Relaxed structures from a DFT study of Fe on Ga's site at the Ga core of the 30° Shockley partial in GaAs (F-43m)

They can include metastable forms and reference structures, such as a clean host or a free molecule. Learned potentials proposed many of the starting structures, and made any amorphous part.

The defect in the dipole's cell (As288FeGa287, net moment 5 μB), relaxed in r2SCAN:
576
Lattice="21.4436 -19.6645 0.9696 20.3312 19.6645 -0.8532 0 0 16.0337" pbc="T T T"
As 12.494 9.411 -0.363
Ga 28.723 10.222 -0.286
As 17.196 6.134 -0.185
As 24.151 6.12 -0.153
Ga 19.517 6.942 -0.152
Ga 26.457 6.934 -0.205
As 19.489 9.395 -0.164
As 26.426 9.386 -0.209
Ga 14.828 10.221 -0.235
Ga 21.805 10.206 -0.158
As 14.853 12.682 -0.211
Ga 17.261 3.683 -0.119
Ga 24.219 3.668 -0.099
As 21.805 12.661 -0.122
Ga 17.186 13.489 -0.132
Ga 24.115 13.477 -0.15
As 24.138 15.931 -0.074
Ga 22.026 0.398 0.044
As 17.251 15.944 -0.041
Ga 19.582 16.778 -0.018
As 12.97 -0.456 0.142
Ga 15.215 0.415 0.052
Ga 26.861 -2.86 0.233
Ga 12.987 -2.918 0.288
As 31.655 -3.574 0.359
Ga 10.73 -6.306 0.471
Ga 31.612 -6.054 0.486
As 10.758 -3.897 0.477
As 8.392 -7.009 0.597
Ga 6.1 -2.901 0.721
Fe 33.97 -2.8 0.855
As 6.141 -0.426 0.86
Ga 3.903 0.443 0.968
As 41.225 -0.423 1.102
Ga 38.935 0.411 1.164
As 4.22 2.886 1.205
As 34.189 -0.414 1.327
Ga 6.582 3.689 1.267
As 6.637 6.146 1.369
Ga 34.49 3.749 1.507
As 34.527 6.19 1.538
Ga 8.983 6.934 1.555
Ga 11.329 10.264 1.612
As 11.427 2.81 1.682
As 32.194 2.989 1.672
As 13.689 6.133 1.719
Ga 29.909 6.993 1.672
As 29.891 9.433 1.695
As 9.583 -0.622 1.765
Ga 13.743 3.677 1.796
Ga 27.68 3.675 1.849
As 27.622 6.132 1.79
Ga 16.017 6.949 1.804
As 16 9.405 1.782
As 22.961 9.388 1.842
Ga 18.326 10.214 1.838
Ga 25.271 10.2 1.804
As 25.263 12.652 1.836
As 18.433 2.857 1.909
As 25.383 2.853 1.909
Ga 20.746 3.67 1.919
As 20.68 6.123 1.861
Ga 22.993 6.935 1.852
As 18.34 12.67 1.874
Ga 20.659 13.487 1.894
As 23.22 -0.421 2.046
As 30.058 -0.408 1.952
Ga 25.522 0.4 2.006
As 20.71 15.943 1.978
Ga 23.026 16.775 1.959
As 16.277 -0.415 2.113
Ga 11.766 0.397 2.075
Ga 18.576 0.409 2.068
As 18.731 -16.788 2.212
Ga 21.042 -15.957 2.177
As 21.043 -3.686 2.189
Ga 16.409 -2.868 2.216
Ga 23.356 -2.872 2.19
As 21.106 -13.502 2.252
Ga 16.499 -12.669 2.313
Ga 23.426 -12.684 2.262
As 16.502 -10.219 2.336
As 23.449 -10.227 2.289
Ga 18.811 -9.405 2.291
Ga 25.774 -9.413 2.331
As 18.789 -6.953 2.274
As 25.767 -6.957 2.304
Ga 21.101 -6.138 2.256
As 14.116 -3.704 2.307
As 28.058 -3.679 2.278
Ga 30.386 -2.824 2.299
Ga 14.155 -6.159 2.352
Ga 28.093 -6.135 2.374
Ga 9.556 -3.01 2.409
Ga 32.188 0.651 2.388
As 30.45 -10.254 2.481
Ga 11.876 -9.442 2.468
As 11.861 -6.999 2.496
As 32.793 -6.923 2.524
Ga 7.234 -6.202 2.616
Ga 35.132 -6.123 2.746
As 7.251 -3.757 2.67
Ga 7.495 0.415 2.747
As 35.194 -3.654 2.809
Ga 37.552 -2.887 2.947
As 2.834 -0.425 2.977
Ga 0.55 0.421 3.038
As 37.792 -0.433 3.152
Ga 35.516 0.396 3.268
As 7.796 2.829 3.26
As 35.62 2.875 3.469
Ga 10.17 3.589 3.608
As 10.164 6.075 3.593
Ga 33.379 6.988 3.563
As 12.494 9.411 3.645
Ga 31.085 3.84 3.689
As 31.051 6.256 3.679
Ga 12.493 6.936 3.697
Ga 28.736 10.221 3.719
As 14.927 2.855 3.844
As 28.842 2.857 3.84
As 17.19 6.127 3.824
Ga 26.465 6.946 3.8
As 19.49 9.394 3.843
As 26.432 9.397 3.798
Ga 14.825 10.229 3.771
As 14.844 12.694 3.797
As 21.918 2.853 3.932
Ga 17.253 3.673 3.893
Ga 24.221 3.669 3.907
As 24.16 6.123 3.854
Ga 19.512 6.939 3.857
Ga 21.808 10.209 3.851
As 21.817 12.666 3.885
Ga 17.179 13.491 3.88
Ga 24.13 13.486 3.858
As 24.182 15.946 3.931
Ga 22.062 0.402 4.041
Ga 28.919 0.376 3.975
As 17.241 15.946 3.981
Ga 19.567 16.776 3.998
As 19.767 -0.418 4.062
As 26.631 -0.424 4.054
Ga 15.057 0.411 4.086
As 22.185 -16.782 4.175
Ga 17.585 -15.958 4.235
Ga 24.513 -15.951 4.186
As 17.577 -3.69 4.217
As 24.534 -3.692 4.216
Ga 19.879 -2.869 4.184
Ga 26.854 -2.868 4.248
As 12.732 -0.435 4.198
As 17.641 -13.5 4.301
As 24.584 -13.497 4.269
Ga 19.951 -12.681 4.265
Ga 26.916 -12.683 4.332
As 19.966 -10.225 4.293
As 26.951 -10.222 4.35
Ga 22.282 -9.409 4.289
As 15.327 -6.964 4.341
As 22.266 -6.955 4.27
Ga 17.631 -6.142 4.279
Ga 24.587 -6.145 4.293
Ga 12.94 -2.884 4.3
As 13.049 -10.241 4.439
Ga 15.349 -9.413 4.352
As 29.3 -6.931 4.405
As 31.666 -3.58 4.391
Ga 29.285 -9.404 4.457
Ga 10.671 -6.143 4.488
Ga 31.632 -6.063 4.494
As 10.637 -3.663 4.501
As 8.384 -6.994 4.605
Ga 6.17 -2.902 4.723
Ga 34.052 -2.846 4.844
As 6.417 -0.438 4.818
Ga 4.091 0.417 4.939
Ga 32.259 0.648 4.875
As 41.155 -0.424 5.131
Ga 38.868 0.418 5.207
As 4.249 2.874 5.203
As 34.383 -0.432 5.283
Ga 6.597 3.678 5.261
As 6.647 6.14 5.365
Ga 34.51 3.758 5.494
As 34.534 6.197 5.549
As 32.229 2.976 5.642
Ga 8.987 6.932 5.557
Ga 11.328 10.26 5.622
As 11.385 2.787 5.713
As 13.677 6.116 5.732
Ga 29.904 7.001 5.71
As 29.89 9.439 5.714
Ga 13.723 3.652 5.814
Ga 27.672 3.68 5.827
As 27.617 6.136 5.798
Ga 16.009 6.94 5.811
As 15.996 9.399 5.786
Ga 18.325 10.209 5.844
Ga 25.27 10.195 5.814
As 30.242 -0.353 5.949
As 18.438 2.857 5.914
As 25.376 2.853 5.918
Ga 20.75 3.67 5.925
As 20.682 6.122 5.867
Ga 22.994 6.933 5.857
As 22.96 9.386 5.85
As 25.257 12.646 5.85
As 18.342 12.665 5.878
Ga 20.663 13.486 5.897
Ga 18.594 0.408 6.039
Ga 25.485 0.4 6.044
As 20.719 15.942 5.978
Ga 23.035 16.781 5.953
As 16.302 -0.421 6.059
As 23.194 -0.424 6.073
As 18.718 -16.784 6.226
Ga 21.034 -15.954 6.19
As 21.041 -3.687 6.203
Ga 16.41 -2.873 6.209
Ga 23.353 -2.873 6.201
As 21.102 -13.499 6.263
Ga 16.505 -12.665 6.321
Ga 23.422 -12.675 6.272
As 16.504 -10.216 6.349
As 23.451 -10.22 6.297
Ga 18.812 -9.404 6.303
Ga 25.777 -9.406 6.342
As 18.787 -6.952 6.288
As 25.776 -6.947 6.312
Ga 14.16 -6.162 6.346
Ga 21.099 -6.139 6.268
As 14.118 -3.709 6.285
As 28.078 -3.659 6.284
Ga 30.406 -2.787 6.312
Ga 11.626 0.385 6.272
Ga 11.876 -9.445 6.443
As 11.864 -7.004 6.438
Ga 28.106 -6.121 6.38
As 30.451 -10.257 6.488
As 32.79 -6.93 6.541
Ga 7.228 -6.215 6.635
Ga 9.523 -3.009 6.626
As 7.225 -3.774 6.717
Ga 35.13 -6.145 6.772
As 35.177 -3.687 6.879
As 2.872 -0.417 6.916
Ga 7.351 0.435 6.948
Ga 37.528 -2.877 6.962
Ga 0.582 0.422 6.995
As 37.709 -0.417 7.206
As 9.516 -0.615 7.256
Ga 35.414 0.445 7.343
As 7.758 2.854 7.288
As 35.601 2.902 7.487
Ga 10.148 3.606 7.63
As 10.155 6.084 7.604
Ga 33.371 6.995 7.572
Ga 31.085 3.727 7.678
As 31.07 6.18 7.679
Ga 12.489 6.936 7.706
As 12.494 9.409 7.654
Ga 28.723 10.221 7.731
As 28.813 2.883 7.84
As 17.195 6.134 7.83
Ga 26.458 6.934 7.811
As 26.426 9.386 7.808
Ga 14.829 10.217 7.781
As 14.855 12.677 7.807
Ga 29 0.438 7.913
As 14.948 2.854 7.85
As 21.913 2.85 7.943
Ga 17.261 3.683 7.897
Ga 24.219 3.668 7.917
As 24.151 6.12 7.864
Ga 19.517 6.941 7.864
As 19.488 9.395 7.852
Ga 21.805 10.206 7.859
As 21.805 12.661 7.895
Ga 17.187 13.488 7.885
Ga 24.115 13.476 7.867
As 24.138 15.931 7.944
As 26.7 -0.411 8.032
As 17.252 15.943 7.975
Ga 19.582 16.778 8
As 19.724 -0.416 8.08
Ga 15.215 0.415 8.069
Ga 22.026 0.398 8.059
As 22.193 -16.783 8.175
Ga 24.522 -15.954 8.184
As 17.56 -3.685 8.227
As 24.541 -3.685 8.223
Ga 19.865 -2.867 8.192
Ga 26.862 -2.859 8.249
As 12.97 -0.456 8.158
Ga 17.579 -15.957 8.251
As 17.639 -13.5 8.313
As 24.588 -13.499 8.269
Ga 19.95 -12.681 8.277
Ga 26.922 -12.694 8.333
As 19.969 -10.225 8.302
Ga 22.285 -9.408 8.299
As 22.272 -6.953 8.278
Ga 17.618 -6.139 8.29
Ga 24.592 -6.139 8.3
Ga 12.987 -2.918 8.305
As 13.028 -10.22 8.449
As 26.952 -10.23 8.356
Ga 15.337 -9.411 8.362
As 15.312 -6.959 8.353
As 29.295 -6.936 8.415
As 31.643 -3.585 8.409
Ga 29.284 -9.409 8.465
Ga 10.73 -6.307 8.488
Ga 31.624 -6.067 8.508
As 10.758 -3.897 8.494
As 8.392 -7.009 8.613
Ga 6.1 -2.901 8.739
Ga 33.998 -2.807 8.878
As 6.141 -0.427 8.877
Ga 3.903 0.443 8.985
As 41.225 -0.424 9.118
Ga 38.936 0.412 9.181
As 4.22 2.885 9.222
As 34.165 -0.367 9.302
Ga 6.581 3.688 9.284
As 6.636 6.145 9.386
Ga 34.488 3.746 9.528
As 34.526 6.189 9.556
Ga 8.982 6.931 9.572
Ga 11.328 10.256 9.631
As 11.427 2.81 9.699
As 32.19 2.992 9.694
As 13.689 6.132 9.736
Ga 29.908 6.994 9.69
As 29.891 9.433 9.712
As 9.583 -0.622 9.782
Ga 13.743 3.676 9.813
As 27.622 6.133 9.807
Ga 16.018 6.946 9.82
As 16.001 9.402 9.799
Ga 25.271 10.2 9.821
As 18.433 2.857 9.925
As 25.381 2.854 9.926
Ga 20.746 3.67 9.935
Ga 27.679 3.676 9.866
As 20.68 6.123 9.877
Ga 22.993 6.935 9.869
As 22.961 9.388 9.859
Ga 18.326 10.213 9.854
As 18.34 12.669 9.891
As 25.263 12.651 9.852
Ga 20.659 13.487 9.911
As 30.043 -0.409 9.971
Ga 25.519 0.401 10.023
As 20.708 15.943 9.997
Ga 23.024 16.774 9.977
As 16.278 -0.415 10.129
As 23.218 -0.421 10.062
Ga 11.766 0.396 10.092
Ga 18.576 0.409 10.084
As 18.73 -16.789 10.229
Ga 21.042 -15.957 10.195
As 21.041 -3.686 10.204
Ga 16.409 -2.868 10.233
Ga 23.353 -2.872 10.204
As 21.106 -13.502 10.269
Ga 16.498 -12.67 10.331
Ga 23.426 -12.684 10.279
As 23.449 -10.228 10.306
Ga 18.81 -9.406 10.308
Ga 25.774 -9.414 10.348
As 18.788 -6.953 10.29
As 25.767 -6.958 10.321
Ga 21.1 -6.139 10.272
As 14.116 -3.704 10.324
As 28.051 -3.68 10.297
Ga 30.372 -2.822 10.335
As 16.501 -10.22 10.353
Ga 14.156 -6.158 10.37
Ga 28.092 -6.135 10.391
Ga 9.557 -3.011 10.426
Ga 32.171 0.652 10.397
As 30.449 -10.257 10.499
Ga 11.876 -9.442 10.486
As 11.861 -6.999 10.514
As 32.792 -6.934 10.549
Ga 7.234 -6.203 10.633
As 7.252 -3.758 10.688
Ga 35.134 -6.15 10.77
Ga 7.494 0.415 10.764
As 35.189 -3.693 10.861
Ga 37.544 -2.891 10.958
As 2.833 -0.425 10.994
Ga 0.549 0.42 11.056
As 37.79 -0.438 11.166
Ga 35.508 0.363 11.27
As 7.796 2.828 11.277
As 35.616 2.853 11.481
Ga 10.17 3.588 11.625
As 10.164 6.073 11.61
Ga 33.379 6.985 11.582
Ga 31.083 3.843 11.708
As 31.05 6.258 11.698
Ga 12.492 6.933 11.715
As 12.493 9.407 11.664
Ga 28.736 10.222 11.737
As 17.19 6.126 11.841
Ga 26.465 6.946 11.817
As 26.432 9.397 11.815
Ga 14.826 10.219 11.791
As 14.847 12.68 11.816
As 14.927 2.855 11.861
As 21.917 2.852 11.949
As 28.84 2.859 11.858
Ga 17.254 3.672 11.91
Ga 24.22 3.669 11.925
As 24.159 6.123 11.871
Ga 19.512 6.938 11.874
As 19.49 9.393 11.86
Ga 21.808 10.209 11.867
As 21.817 12.666 11.902
Ga 17.178 13.488 11.899
Ga 24.13 13.486 11.875
As 24.181 15.945 11.948
Ga 28.912 0.378 11.996
As 17.229 15.943 11.997
Ga 19.558 16.775 12.016
As 19.767 -0.418 12.079
As 26.625 -0.424 12.071
Ga 15.057 0.411 12.103
Ga 22.062 0.402 12.058
As 22.183 -16.783 12.193
Ga 24.512 -15.952 12.203
As 17.577 -3.69 12.234
As 24.525 -3.694 12.232
Ga 19.879 -2.869 12.2
As 12.733 -0.435 12.215
Ga 17.577 -15.965 12.252
As 17.639 -13.506 12.318
As 24.583 -13.498 12.286
Ga 19.948 -12.684 12.282
Ga 26.915 -12.684 12.349
As 19.964 -10.227 12.309
Ga 22.28 -9.412 12.306
As 22.263 -6.957 12.286
Ga 17.63 -6.142 12.296
Ga 24.584 -6.146 12.309
Ga 12.94 -2.884 12.317
Ga 26.841 -2.868 12.261
As 26.95 -10.224 12.367
Ga 15.348 -9.413 12.369
As 15.327 -6.964 12.358
As 29.297 -6.934 12.422
As 31.657 -3.583 12.415
As 13.049 -10.243 12.457
Ga 29.284 -9.406 12.475
Ga 10.671 -6.143 12.505
Ga 31.629 -6.065 12.514
As 10.637 -3.663 12.518
As 8.384 -6.994 12.622
Ga 6.17 -2.903 12.74
As 6.416 -0.438 12.835
Ga 34.041 -2.85 12.879
Ga 32.255 0.64 12.882
Ga 4.09 0.416 12.956
As 41.152 -0.425 13.148
Ga 38.864 0.413 13.223
As 4.249 2.873 13.22
As 34.381 -0.435 13.302
Ga 6.597 3.678 13.278
As 6.647 6.139 13.382
Ga 34.509 3.744 13.507
As 34.535 6.187 13.565
Ga 8.987 6.932 13.574
Ga 11.327 10.26 13.64
As 11.385 2.787 13.73
As 32.226 2.968 13.655
As 13.677 6.115 13.75
Ga 29.903 7.002 13.728
As 29.889 9.44 13.732
Ga 13.723 3.652 13.831
Ga 27.671 3.681 13.845
As 27.617 6.137 13.816
Ga 16.009 6.938 13.829
As 15.997 9.397 13.806
Ga 25.269 10.195 13.831
As 18.439 2.857 13.932
As 25.375 2.853 13.935
Ga 20.75 3.67 13.943
As 20.682 6.122 13.884
Ga 22.994 6.933 13.874
As 22.96 9.386 13.867
Ga 18.325 10.208 13.861
As 25.257 12.645 13.867
As 18.342 12.665 13.896
Ga 20.662 13.485 13.914
As 30.238 -0.36 13.962
As 20.717 15.942 13.993
Ga 23.033 16.781 13.969
As 16.302 -0.421 14.076
As 23.193 -0.424 14.091
Ga 18.594 0.408 14.057
Ga 25.485 0.4 14.064
As 18.715 -16.788 14.242
Ga 21.03 -15.956 14.207
As 21.039 -3.688 14.221
Ga 16.411 -2.873 14.226
Ga 23.35 -2.874 14.219
As 21.1 -13.501 14.279
Ga 16.503 -12.669 14.338
Ga 23.42 -12.677 14.289
As 23.448 -10.222 14.314
Ga 18.811 -9.406 14.32
As 18.786 -6.953 14.305
As 25.772 -6.951 14.328
Ga 21.098 -6.14 14.285
As 14.119 -3.709 14.302
As 28.06 -3.664 14.295
Ga 30.382 -2.797 14.331
Ga 11.625 0.385 14.289
As 16.503 -10.219 14.366
Ga 25.775 -9.408 14.358
Ga 14.161 -6.162 14.363
Ga 28.099 -6.124 14.396
As 30.45 -10.258 14.504
Ga 11.876 -9.445 14.46
As 11.865 -7.004 14.454
As 32.788 -6.929 14.56
Ga 9.523 -3.009 14.643
Ga 7.228 -6.215 14.651
As 7.225 -3.774 14.733
Ga 35.13 -6.144 14.783
As 35.152 -3.689 14.925
As 2.871 -0.417 14.933
Ga 37.514 -2.883 14.983
Ga 0.581 0.421 15.011
Ga 7.351 0.435 14.965
As 37.708 -0.422 15.223
As 9.516 -0.615 15.272
As 7.758 2.855 15.305
Ga 35.409 0.424 15.376
As 35.597 2.89 15.505
Ga 10.148 3.606 15.647
As 10.155 6.085 15.621
Ga 33.372 6.993 15.586
Ga 31.086 3.724 15.691
As 31.07 6.178 15.696
Ga 12.489 6.938 15.723
Ga 29.006 0.438 15.93
As 14.948 2.853 15.868
As 28.814 2.882 15.856
As 26.704 -0.412 16.049
As 21.913 2.85 15.961
As 19.724 -0.416 16.097
As 22.193 -16.784 16.191
Ga 24.521 -15.955 16.2
As 17.561 -3.686 16.245
As 24.54 -3.685 16.241
Ga 19.865 -2.867 16.21
Ga 17.576 -15.963 16.268
As 17.637 -13.504 16.329
As 24.587 -13.5 16.285
Ga 19.948 -12.684 16.293
As 19.968 -10.227 16.318
Ga 22.284 -9.409 16.316
As 22.271 -6.954 16.295
Ga 17.618 -6.139 16.307
Ga 24.591 -6.14 16.317
Ga 26.921 -12.695 16.35
As 26.95 -10.231 16.373
Ga 15.337 -9.412 16.378
As 15.312 -6.96 16.369
As 29.289 -6.939 16.429
As 13.028 -10.222 16.465
Ga 29.282 -9.411 16.481
